Relaxed structures: Cu2ZnIn2Se5

In Cu2ZnIn2Se5, a fraction x of the Se atoms was replaced by S. Every composition used one cell of 10 atoms with 5 of these sites, and the atoms and the lattice relaxed.

Cu2ZnIn2Se4S (Cm), relaxed in PBEsol:
{"group": "Cm", "cell": {"a": 20.945, "b": 4.035, "c": 5.663, "beta": 105.64}, "sites": [["Cu", "2a", 0.0017, 0, 0.0155], ["Cu", "2a", 0.1885, 0, 0.2057], ["In", "2a", 0.0917, 0.5, 0.5894], ["In", "2a", 0.2977, 0.5, 0.8241], ["S", "2a", 0.0951, 0, 0.3272], ["Se", "2a", 0.1928, 0.5, 0.9834], ["Se", "2a", 0.2925, 0, 0.524], ["Se", "2a", 0.4058, 0.5, 0.1779], ["Se", "2a", 0.4929, 0, 0.7815], ["Zn", "2a", 0.4003, 0, 0.4201]]}

Cu2ZnIn2Se2S3 (Cm), relaxed in PBEsol:
{"group": "Cm", "cell": {"a": 20.509, "b": 3.952, "c": 5.568, "beta": 105.64}, "sites": [["Cu", "2a", 0.1955, 0, 0.2293], ["Cu", "2a", 0.4953, 0.5, 0.0258], ["In", "2a", 0.0915, 0.5, 0.5944], ["In", "2a", 0.3006, 0.5, 0.8116], ["S", "2a", 0.0954, 0, 0.3235], ["S", "2a", 0.2957, 0, 0.5275], ["S", "2a", 0.4023, 0.5, 0.174], ["Se", "2a", 0.1963, 0.5, 0.9859], ["Se", "2a", 0.4891, 0, 0.7765], ["Zn", "2a", 0.3975, 0, 0.4002]]}

Cu2ZnIn2SeS4 (Cm), relaxed in PBEsol:
{"group": "Cm", "cell": {"a": 20.304, "b": 3.917, "c": 5.508, "beta": 105.64}, "sites": [["Cu", "2a", 0.0041, 0, 0.9644], ["Cu", "2a", 0.3048, 0.5, 0.8047], ["In", "2a", 0.2026, 0, 0.1864], ["In", "2a", 0.4055, 0, 0.3967], ["S", "2a", 0.0992, 0, 0.8241], ["S", "2a", 0.207, 0.5, 0.4747], ["S", "2a", 0.3034, 0, 0.0164], ["S", "2a", 0.4017, 0.5, 0.6726], ["Se", "2a", 0.0095, 0.5, 0.218], ["Zn", "2a", 0.1031, 0.5, 0.5931]]}

Cu2ZnIn2S5 (Cm), relaxed in r2SCAN:
{"group": "Cm", "cell": {"a": 20.264, "b": 3.911, "c": 5.475, "beta": 105.67}, "sites": [["Cu", "2a", 0.1948, 0, 0.1851], ["Cu", "2a", 0.4949, 0.5, 0.9875], ["In", "2a", 0.0915, 0.5, 0.5778], ["In", "2a", 0.2974, 0.5, 0.7744], ["S", "2a", 0.0954, 0, 0.8619], ["S", "2a", 0.195, 0.5, 0.4078], ["S", "2a", 0.2954, 0, 0.0576], ["S", "2a", 0.4022, 0.5, 0.6269], ["S", "2a", 0.4913, 0, 0.2054], ["Zn", "2a", 0.4012, 0, 0.385]]}
